Relaxed structures: KScSe2

Films of KScSe2 with (11-20) faces were cut to different thicknesses. Each has the bulk's composition, and bare surfaces. Indices refer to the conventional cell of the ordered crystal (R-3m). The in-plane lattice was held at the bulk's, and all atoms relaxed.

KScSe2 (R-3m), relaxed in HSE06:
{"group": "R-3m", "cell": {"a": 3.993, "c": 22.743}, "sites": [["K", "3a", 0, 0, 0], ["Sc", "3b", 0, 0, 0.5], ["Se", "6c", 0, 0, 0.2317]]}

KScSe2 (R-3m), relaxed in r2SCAN+rVV10:
{"group": "R-3m", "cell": {"a": 3.975, "c": 22.524}, "sites": [["K", "3a", 0, 0, 0], ["Sc", "3b", 0, 0, 0.5], ["Se", "6c", 0, 0, 0.2325]]}

The (11-20) surface of KScSe2 (R-3m), 3.9 Å film, relaxed in HSE06:
8
Lattice="7.9239 -0.001 0 -2.0112 6.617 0 0 0 14.9713" pbc="T T F"
K -1.006 3.309 6.246
Se 1.972 1.29 6.339
Se 3.941 5.326 6.339
Sc 3.962 -0.001 7.383
Sc 2.956 3.308 7.589
Se 4.947 2.017 8.632
Se 0.966 4.599 8.632
K 0 0 8.725

The (11-20) surface of KScSe2 (R-3m), 3.9 Å film, relaxed in PBEsol:
8
Lattice="7.8348 0.0005 0 -1.9874 6.5386 0 0 0 14.9713" pbc="T T F"
Se 1.929 1.279 6.346
K -0.994 3.269 6.258
Se 3.919 5.26 6.346
Sc 3.917 0 7.37
Sc 2.924 3.27 7.602
Se 4.913 1.99 8.625
Se 0.935 4.549 8.625
K 0 0 8.713

The (11-20) surface of KScSe2 (R-3m), 3.9 Å film, relaxed in r2SCAN:
8
Lattice="7.8991 -0.0101 0 -2.0125 6.6212 0 0 0 14.9713" pbc="T T F"
K -1.006 3.311 6.233
Se 1.956 1.29 6.338
Se 3.93 5.321 6.338
Sc 3.95 -0.005 7.379
Sc 2.943 3.306 7.592
Se 4.936 2.011 8.633
Se 0.95 4.6 8.633
K 0 0 8.738

The (11-20) surface of KScSe2 (R-3m), 3.9 Å film, relaxed in r2SCAN+rVV10:
8
Lattice="7.8509 -0.0123 0 -2.0021 6.587 0 0 0 14.9713" pbc="T T F"
K -1.001 3.293 6.225
Se 1.933 1.28 6.336
Se 3.916 5.294 6.336
Sc 3.925 -0.006 7.376
Sc 2.924 3.287 7.595
Se 4.917 2.001 8.635
Se 0.931 4.574 8.635
K 0 0 8.746

The (11-20) surface of KScSe2 (R-3m), 5.9 Å film, relaxed in HSE06:
12
Lattice="7.9239 -0.001 0 -2.0112 6.617 0 0 0 16.9426" pbc="T T F"
K -1.006 3.309 6.051
Se 2.069 1.624 6.39
Se 3.843 4.992 6.39
Sc 3.962 -0.001 6.845
K 0 0 8.471
Se 5.17 1.707 8.471
Sc 2.956 3.308 8.471
Se 0.743 4.909 8.471
Sc 3.962 -0.001 10.098
Se 2.069 1.624 10.553
Se 3.843 4.992 10.553
K -1.006 3.309 10.891

The (11-20) surface of KScSe2 (R-3m), 5.9 Å film, relaxed in PBEsol:
12
Lattice="7.8348 0.0005 0 -1.9874 6.5386 0 0 0 16.9426" pbc="T T F"
K -0.994 3.269 6.095
Se 2.028 1.621 6.414
Se 3.82 4.918 6.414
Sc 3.917 0 6.852
K 0 0 8.471
Se 5.124 1.684 8.471
Sc 2.924 3.27 8.471
Se 0.724 4.855 8.471
Sc 3.917 0 10.09
Se 2.028 1.621 10.529
Se 3.82 4.918 10.529
K -0.994 3.269 10.848

The (11-20) surface of KScSe2 (R-3m), 5.9 Å film, relaxed in r2SCAN:
12
Lattice="7.8991 -0.0101 0 -2.0125 6.6212 0 0 0 16.9426" pbc="T T F"
K -1.006 3.311 6.055
Se 2.049 1.621 6.391
Se 3.838 4.99 6.391
Sc 3.95 -0.005 6.842
K 0 0 8.471
Se 5.158 1.7 8.471
Sc 2.943 3.306 8.471
Se 0.728 4.911 8.471
Sc 3.95 -0.005 10.101
Se 2.049 1.621 10.552
Se 3.838 4.99 10.552
K -1.006 3.311 10.887

The (11-20) surface of KScSe2 (R-3m), 5.9 Å film, relaxed in r2SCAN+rVV10:
12
Lattice="7.8509 -0.0123 0 -2.0021 6.587 0 0 0 16.9426" pbc="T T F"
K -1.001 3.293 6.061
Se 2.024 1.615 6.395
Se 3.825 4.96 6.395
Sc 3.925 -0.006 6.842
K 0 0 8.471
Se 5.135 1.693 8.471
Sc 2.924 3.287 8.471
Se 0.714 4.882 8.471
Sc 3.925 -0.006 10.1
Se 2.024 1.615 10.547
Se 3.825 4.96 10.547
K -1.001 3.293 10.881

The (11-20) surface of KScSe2 (R-3m), 7.9 Å film, relaxed in HSE06:
16
Lattice="7.9239 -0.001 0 -2.0112 6.617 0 0 0 18.9139" pbc="T T F"
K -1.006 3.309 6.128
Se 2.096 1.593 6.291
Se 3.817 5.023 6.291
Sc 3.962 -0.001 7.044
Sc 2.956 3.308 8.13
K 0 0 8.198
Se 5.106 1.689 8.578
Se 0.807 4.927 8.578
Se 1.813 1.619 10.336
Se 4.1 4.997 10.336
K -1.006 3.309 10.716
Sc 3.962 -0.001 10.784
Sc 2.956 3.308 11.87
Se 4.823 1.714 12.623
Se 1.09 4.902 12.623
K 0 0 12.786

The (11-20) surface of KScSe2 (R-3m), 7.9 Å film, relaxed in PBEsol:
16
Lattice="7.8348 0.0005 0 -1.9874 6.5386 0 0 0 18.9139" pbc="T T F"
K -0.994 3.269 6.197
Se 2.055 1.587 6.33
Se 3.793 4.952 6.33
Sc 3.917 0 7.058
K 0 0 8.214
Sc 2.924 3.27 8.169
Se 5.062 1.657 8.604
Se 0.785 4.882 8.604
Se 1.779 1.613 10.31
Se 4.068 4.926 10.31
Sc 3.917 0 10.745
K -0.994 3.269 10.7
Sc 2.924 3.27 11.856
Se 4.786 1.683 12.584
Se 1.061 4.856 12.584
K 0 0 12.716

The (11-20) surface of KScSe2 (R-3m), 7.9 Å film, relaxed in r2SCAN:
16
Lattice="7.8991 -0.0101 0 -2.0125 6.6212 0 0 0 18.9139" pbc="T T F"
K -1.006 3.311 6.129
Se 2.075 1.59 6.291
Se 3.812 5.021 6.291
Sc 3.95 -0.005 7.035
Sc 2.943 3.306 8.122
K 0 0 8.213
Se 5.096 1.684 8.568
Se 0.79 4.927 8.568
Se 1.797 1.617 10.346
Se 4.09 4.995 10.346
K -1.006 3.311 10.701
Sc 3.95 -0.005 10.791
Sc 2.943 3.306 11.879
Se 4.818 1.711 12.623
Se 1.068 4.901 12.623
K 0 0 12.785

The (11-20) surface of KScSe2 (R-3m), 7.9 Å film, relaxed in r2SCAN+rVV10:
16
Lattice="7.8509 -0.0123 0 -2.0021 6.587 0 0 0 18.9139" pbc="T T F"
K -1.001 3.293 6.145
Se 2.05 1.586 6.301
Se 3.799 4.989 6.301
Sc 3.925 -0.006 7.032
Sc 2.924 3.287 8.143
K 0 0 8.219
Se 5.073 1.669 8.577
Se 0.775 4.906 8.577
Se 1.776 1.613 10.337
Se 4.072 4.962 10.337
K -1.001 3.293 10.695
Sc 3.925 -0.006 10.771
Sc 2.924 3.287 11.882
Se 4.8 1.695 12.612
Se 1.049 4.879 12.612
K 0 0 12.769

The (11-20) surface of KScSe2 (R-3m), 9.9 Å film, relaxed in HSE06:
20
Lattice="7.9239 -0.001 0 -2.0112 6.617 0 0 0 20.8852" pbc="T T F"
K -1.006 3.309 6.046
Se 2.06 1.62 6.337
Se 3.852 4.996 6.337
Sc 3.962 -0.001 6.89
K 0 0 8.316
Sc 2.956 3.308 8.306
Se 5.115 1.629 8.498
Se 0.798 4.988 8.498
Sc 3.962 -0.001 10.443
Se 1.923 1.773 10.443
K -1.006 3.309 10.443
Se 3.99 4.843 10.443
Se 5.115 1.629 12.387
Se 0.798 4.988 12.387
K 0 0 12.569
Sc 2.956 3.308 12.579
Sc 3.962 -0.001 13.995
Se 2.06 1.62 14.548
Se 3.852 4.996 14.548
K -1.006 3.309 14.839

The (11-20) surface of KScSe2 (R-3m), 9.9 Å film, relaxed in PBEsol:
20
Lattice="7.8348 0.0005 0 -1.9874 6.5386 0 0 0 20.8852" pbc="T T F"
K -0.994 3.269 6.123
Se 2.019 1.611 6.384
Se 3.829 4.928 6.384
Sc 3.917 0 6.916
Sc 2.924 3.27 8.333
K 0 0 8.351
Se 5.067 1.607 8.525
Se 0.781 4.932 8.525
Sc 3.917 0 10.443
Se 1.882 1.758 10.443
K -0.994 3.269 10.443
Se 3.965 4.781 10.443
Se 5.067 1.607 12.36
Se 0.781 4.932 12.36
K 0 0 12.534
Sc 2.924 3.27 12.552
Sc 3.917 0 13.969
Se 2.019 1.611 14.501
Se 3.829 4.928 14.501
K -0.994 3.269 14.762

The (11-20) surface of KScSe2 (R-3m), 9.9 Å film, relaxed in r2SCAN:
20
Lattice="7.8991 -0.0101 0 -2.0125 6.6212 0 0 0 20.8852" pbc="T T F"
K -1.006 3.311 6.054
Se 2.04 1.616 6.336
Se 3.846 4.995 6.336
Sc 3.95 -0.005 6.882
K 0 0 8.329
Sc 2.943 3.306 8.298
Se 5.103 1.622 8.493
Se 0.784 4.989 8.493
Sc 3.95 -0.005 10.443
Se 1.904 1.769 10.443
K -1.006 3.311 10.443
Se 3.983 4.842 10.443
Se 5.103 1.622 12.392
Se 0.784 4.989 12.392
K 0 0 12.556
Sc 2.943 3.306 12.587
Sc 3.95 -0.005 14.003
Se 2.04 1.616 14.549
Se 3.846 4.995 14.549
K -1.006 3.311 14.831

The (11-20) surface of KScSe2 (R-3m), 9.9 Å film, relaxed in r2SCAN+rVV10:
20
Lattice="7.8509 -0.0123 0 -2.0021 6.587 0 0 0 20.8852" pbc="T T F"
K -1.001 3.293 6.076
Se 2.014 1.609 6.35
Se 3.835 4.965 6.35
Sc 3.925 -0.006 6.886
K 0 0 8.346
Sc 2.924 3.287 8.31
Se 5.078 1.613 8.501
Se 0.77 4.961 8.501
Sc 3.925 -0.006 10.443
Se 1.881 1.759 10.443
K -1.001 3.293 10.443
Se 3.968 4.816 10.443
Se 5.078 1.613 12.384
Se 0.77 4.961 12.384
K 0 0 12.539
Sc 2.924 3.287 12.576
Sc 3.925 -0.006 13.999
Se 2.014 1.609 14.535
Se 3.835 4.965 14.535
K -1.001 3.293 14.809
